Relaxed structures: Sc3C2

Hydrostatic pressure was applied to Sc3C2. The atoms and the lattice relaxed at each pressure.

Sc3C2 (R-3m), unstable to distortion according to a learned potential, relaxed in r2SCAN (VASP):
{"group": "R-3m", "cell": {"a": 3.368, "c": 25.788}, "sites": [["C", "6c", 0, 0, 0.3898], ["Sc", "3a", 0, 0, 0], ["Sc", "6c", 0, 0, 0.237]]}

Sc3C2 (R-3m), unstable to distortion according to a learned potential, relaxed in PBEsol (Quantum ESPRESSO):
{"group": "R-3m", "cell": {"a": 3.324, "c": 25.445}, "sites": [["C", "6c", 0, 0, 0.3899], ["Sc", "3a", 0, 0, 0], ["Sc", "6c", 0, 0, 0.2362]]}

Sc3C2 (R-3m), at 5 GPa, relaxed in r2SCAN (VASP):
{"group": "R-3m", "cell": {"a": 3.321, "c": 24.923}, "sites": [["C", "6c", 0, 0, 0.3911], ["Sc", "3a", 0, 0, 0], ["Sc", "6c", 0, 0, 0.234]]}

Sc3C2 (R-3m), at 5 GPa, relaxed in PBEsol (Quantum ESPRESSO):
{"group": "R-3m", "cell": {"a": 3.278, "c": 24.572}, "sites": [["C", "6c", 0, 0, 0.3912], ["Sc", "3a", 0, 0, 0], ["Sc", "6c", 0, 0, 0.2331]]}

Sc3C2 (R-3m), at 10 GPa, relaxed in r2SCAN (VASP):
{"group": "R-3m", "cell": {"a": 3.281, "c": 24.329}, "sites": [["C", "6c", 0, 0, 0.3919], ["Sc", "3a", 0, 0, 0], ["Sc", "6c", 0, 0, 0.2319]]}

Sc3C2 (R-3m), at 10 GPa, relaxed in PBEsol (Quantum ESPRESSO):
{"group": "R-3m", "cell": {"a": 3.238, "c": 23.995}, "sites": [["C", "6c", 0, 0, 0.392], ["Sc", "3a", 0, 0, 0], ["Sc", "6c", 0, 0, 0.231]]}

Sc3C2 (R-3m), at 15 GPa, relaxed in r2SCAN (VASP):
{"group": "R-3m", "cell": {"a": 3.245, "c": 23.883}, "sites": [["C", "6c", 0, 0, 0.3925], ["Sc", "3a", 0, 0, 0], ["Sc", "6c", 0, 0, 0.2304]]}

Sc3C2 (R-3m), at 15 GPa, relaxed in PBEsol (Quantum ESPRESSO):
{"group": "R-3m", "cell": {"a": 3.204, "c": 23.546}, "sites": [["C", "6c", 0, 0, 0.3926], ["Sc", "3a", 0, 0, 0], ["Sc", "6c", 0, 0, 0.2293]]}
